Relaxed surfaces of ThW6Br14S20N2H8 (P-1)

Miller indices refer to the conventional cell with roughly a = 9.5 Å, b = 9.5 Å, c = 15.4 Å, alpha = 95.7°, beta = 93.9°, gamma = 120.0°. A slab's termination, or an adsorbate's site, needn't be the most stable one. Unless it was free, the lattice is the bulk crystal's, which may come from another functional.

A (001) slab (14 Br, 8 H, 2 N, 20 S, 1 Th and 6 W atoms), relaxed in r2SCAN+rVV10 with the first 28 atoms held:
51
Lattice="9.4195 0 0 -4.7024 8.4036 0 0 0 32.3101" pbc="T T F"
S 0.441 0.428 12.318
S 6.306 3.843 12.276
W 8.165 2.227 12.429
S 0.434 7.475 12.445
W 2.825 8.037 12.507
W 5.581 1.492 12.558
Br 0.256 4.115 13.705
Br 3.699 5.83 13.891
S 8.923 0.724 14.125
Br 3.357 1.802 14.118
S 6.625 2.962 14.118
S 1.184 8.207 14.225
Br -2.356 6.717 14.778
Th 2.388 3.982 15.558
Br 7.131 1.246 16.338
S -1.111 8.16 16.892
S -1.85 5.001 16.998
Br 1.418 6.161 16.999
S 5.272 7.239 16.992
Br 1.076 2.133 17.226
Br 4.519 3.848 17.412
W -0.805 6.471 18.558
W -2.753 8.329 18.61
S 4.341 0.488 18.671
W 6.03 5.736 18.688
S -1.531 4.12 18.841
S 4.334 7.536 18.799
Br 1.057 5.997 20.269
H 1.096 0.366 8.358
N 0.949 0.44 9.361
H 0.513 1.37 9.588
H -4.369 8.071 9.686
H 1.86 0.428 9.846
Br -0.073 3.383 10.401
Br 3.43 6.421 10.536
S 7.002 1.084 10.723
Br 3.757 1.864 10.722
S -2.221 6.874 20.4
Br 1.426 1.566 20.581
Br 4.76 4.629 20.67
S 6.57 1.614 20.969
H 3.156 7.752 21.442
H 4.346 6.572 21.602
H 4.754 8.242 21.578
N 4.055 7.54 21.891
S 5.222 0.449 22.044
S 7.901 2.307 22.41
H 3.939 7.603 22.899
S 4.156 1.829 23.158
S 6.805 3.595 23.592
S 5.52 2.358 24.619
